Relaxed structures: Pnnm CaCl2(100) on Pnma YF3(010)

1 cell of CaCl2(100) on 1 of YF3(010), with [001] along [001]; the film is strained by +4.8% and −1.6% in the plane and −1.7% along its normal. The learned potential PET-MAD placed the film on the substrate, for up to three pairs of terminations. DFT then relaxed up to 6 Å on each side of the interface, with the rest of the substrate held and the rest of the film rigid, and the same atoms of each slab alone.

The interface (6 Ca, 12 Cl, 36 F and 12 Y atoms), relaxed in r2SCAN+rVV10:
66
Lattice="4.3396 0 0 0 6.3697 0 0 0 53.76" pbc="T T F"
F 3.741 1.006 7.427
F 2.769 4.191 7.427
F 1.725 0.131 8.651
Y 2.512 2.375 8.695
F 0.448 3.318 8.652
Y 3.999 5.559 8.694
F 3.79 1.052 10.011
F 2.72 4.237 10.013
F 1.651 2.14 10.846
F 0.52 5.327 10.846
Y 0.273 0.836 12.138
F 3.97 3.051 12.147
Y 1.893 4.021 12.138
F 2.541 6.234 12.148
F 1.659 2.127 13.426
F 0.511 5.311 13.426
F 3.829 1.058 14.289
F 2.68 4.243 14.289
F 1.801 0.134 15.566
Y 2.441 2.351 15.566
F 0.369 3.319 15.566
Y 4.068 5.535 15.566
F 3.829 1.058 16.844
F 2.68 4.243 16.844
F 1.659 2.127 17.706
F 0.511 5.311 17.706
Y 0.272 0.834 18.984
F 3.97 3.051 18.984
Y 1.898 4.019 18.984
F 2.539 6.236 18.984
F 1.659 2.127 20.261
F 0.511 5.311 20.261
F 3.829 1.058 21.124
F 2.68 4.243 21.124
F 1.793 0.138 22.393
Y 2.439 2.34 22.41
F 0.37 3.324 22.416
Y 4.057 5.55 22.395
F 3.807 1.056 23.706
F 2.666 4.239 23.657
F 0.498 5.337 24.524
F 1.606 2.11 24.577
Y 1.853 4.026 25.742
F 3.878 3.022 25.85
F 2.57 6.268 25.841
Y 0.287 0.803 25.932
F 0.643 5.23 27.057
F 1.559 2.383 27.22
Cl 3.705 0.869 28.612
Ca 1.523 2.275 29.491
Cl 3.69 3.748 30.504
Cl 1.546 0.441 31.464
Ca 3.715 5.533 32.583
Cl 1.545 4.492 33.985
Cl 3.715 1.307 34.243
Ca 1.546 2.323 35.639
Cl 3.715 3.338 37.04
Cl 1.546 0.153 37.286
Ca 3.714 5.512 38.686
Cl 1.545 4.492 40.083
Cl 3.715 1.307 40.342
Ca 1.543 2.31 41.737
Cl 3.713 3.235 43.235
Cl 1.546 0.123 43.323
Ca 3.716 5.447 44.812
Cl 1.547 4.918 46.307

The strained slab of Pnnm CaCl2(100) alone (6 Ca and 12 Cl atoms), relaxed in r2SCAN+rVV10:
18
Lattice="4.3396 0 0 0 6.3697 0 0 0 32" pbc="T T F"
Cl 3.72 1.566 6.91
Ca 1.55 2.249 8.323
Cl 3.72 3.438 9.712
Cl 1.55 0.184 10.043
Ca 3.719 5.506 11.437
Cl 1.55 4.489 12.828
Cl 3.72 1.303 13.086
Ca 1.551 2.32 14.482
Cl 3.72 3.334 15.883
Cl 1.551 0.15 16.129
Ca 3.72 5.509 17.529
Cl 1.55 4.489 18.927
Cl 3.72 1.303 19.185
Ca 1.548 2.306 20.58
Cl 3.719 3.232 22.078
Cl 1.551 0.12 22.166
Ca 3.721 5.443 23.655
Cl 1.552 4.914 25.151
